Relaxed structures: F-43m ScAuSn(110) on P42/mnm SnO2(100)

1 cell of ScAuSn(110) on 2 of SnO2(100), with [1-10] along [010]; the film is strained by +4.2% and −0.6% in the plane and −0.7% along its normal. The learned potential PET-MAD placed the film on the substrate, for up to three pairs of terminations. DFT then relaxed up to 6 Å on each side of the interface, with the rest of the substrate held and the rest of the film rigid, and the same atoms of each slab alone.

The interface (10 Au, 32 O, 10 Sc and 26 Sn atoms), relaxed in r2SCAN+rVV10:
78
Lattice="0 4.7519 0 -6.4097 0 0 0 0 56" pbc="T T F"
O -3.206 1.725 7.463
O -0.001 1.725 7.463
Sn -4.808 2.321 8.497
Sn -1.603 2.321 8.497
O -3.205 3.425 9.356
O 0 3.425 9.356
O -4.809 0.973 10.014
O -1.604 0.973 10.014
Sn -3.206 0.005 10.899
Sn -0.001 0.005 10.899
O -4.809 3.822 11.806
O -1.604 3.822 11.806
O -3.205 1.451 12.358
O 0 1.451 12.358
Sn -4.807 2.376 13.271
Sn -1.602 2.376 13.271
O -3.205 3.3 14.194
O 0 3.3 14.194
O -4.807 0.923 14.723
O -1.602 0.923 14.723
Sn -3.205 0 15.646
Sn 0 0 15.646
O -4.807 3.828 16.57
O -1.602 3.828 16.57
O -3.205 1.452 17.099
O 0 1.452 17.099
Sn -4.807 2.376 18.023
Sn -1.602 2.376 18.023
O -3.205 3.3 18.946
O 0 3.3 18.946
O -4.807 0.923 19.475
O -1.602 0.923 19.475
Sn -3.205 0 20.398
Sn 0 0 20.398
O -4.796 3.825 21.322
O -1.61 3.816 21.301
O -6.391 1.429 21.882
O -3.209 1.417 21.908
Sn -4.775 2.422 22.797
Sn -1.611 2.364 22.752
O -0.034 3.333 23.586
O -3.138 3.359 23.752
O -4.866 1.024 24.295
O -1.534 1.004 24.37
Sn -6.403 4.662 25.036
Sn -3.284 0.178 25.317
O -4.835 3.61 25.816
O -0.698 3.81 26.751
Sc -5.296 3.41 27.721
Au -3.524 1.054 27.967
Sn -2.15 3.443 28.228
Sn -5.162 1.051 30.159
Sc -1.833 1.053 30.246
Au -0.292 3.425 30.244
Au -3.515 1.053 32.467
Sc -5.095 3.43 32.468
Sn -1.939 3.429 32.467
Sn -5.144 1.053 34.73
Sc -1.891 1.054 34.731
Au -0.311 3.429 34.731
Au -3.515 1.053 36.995
Sc -5.095 3.43 36.995
Sn -1.939 3.429 36.994
Sn -5.144 1.053 39.258
Sc -1.891 1.054 39.259
Au -0.311 3.429 39.259
Au -3.515 1.053 41.523
Sc -5.095 3.43 41.523
Sn -1.939 3.429 41.522
Sn -5.144 1.053 43.786
Sc -1.891 1.054 43.787
Au -0.311 3.429 43.787
Au -3.548 1.055 46.034
Sc -5.081 3.43 46.064
Sn -1.962 3.432 46.052
Sc -1.809 1.06 48.176
Au -0.201 3.435 48.246
Sn -5.058 1.059 48.505

The strained slab of F-43m ScAuSn(110) alone (10 Au, 10 Sc and 10 Sn atoms), relaxed in r2SCAN+rVV10:
30
Lattice="0 4.7519 0 -6.4097 0 0 0 0 34.56" pbc="T T F"
Sn -1.733 3.491 6.898
Au -3.361 1.116 7.225
Sc -4.951 3.491 7.233
Sn -5.12 1.113 9.355
Sc -1.823 1.113 9.361
Au -0.262 3.489 9.384
Au -3.474 1.112 11.622
Sc -5.054 3.489 11.622
Sn -1.898 3.488 11.621
Sn -5.103 1.112 13.885
Sc -1.849 1.113 13.886
Au -0.27 3.488 13.886
Au -3.474 1.112 16.15
Sn -1.898 3.488 16.149
Sc -5.054 3.489 16.15
Sn -5.103 1.112 18.413
Sc -1.849 1.113 18.414
Au -0.27 3.488 18.414
Au -3.474 1.112 20.678
Sc -5.054 3.489 20.678
Sn -1.898 3.488 20.677
Sn -5.103 1.112 22.941
Sc -1.849 1.113 22.942
Au -0.27 3.488 22.941
Au -3.506 1.114 25.188
Sc -5.04 3.49 25.219
Sn -1.92 3.491 25.207
Sc -1.768 1.119 27.331
Au -0.16 3.494 27.401
Sn -5.017 1.119 27.66
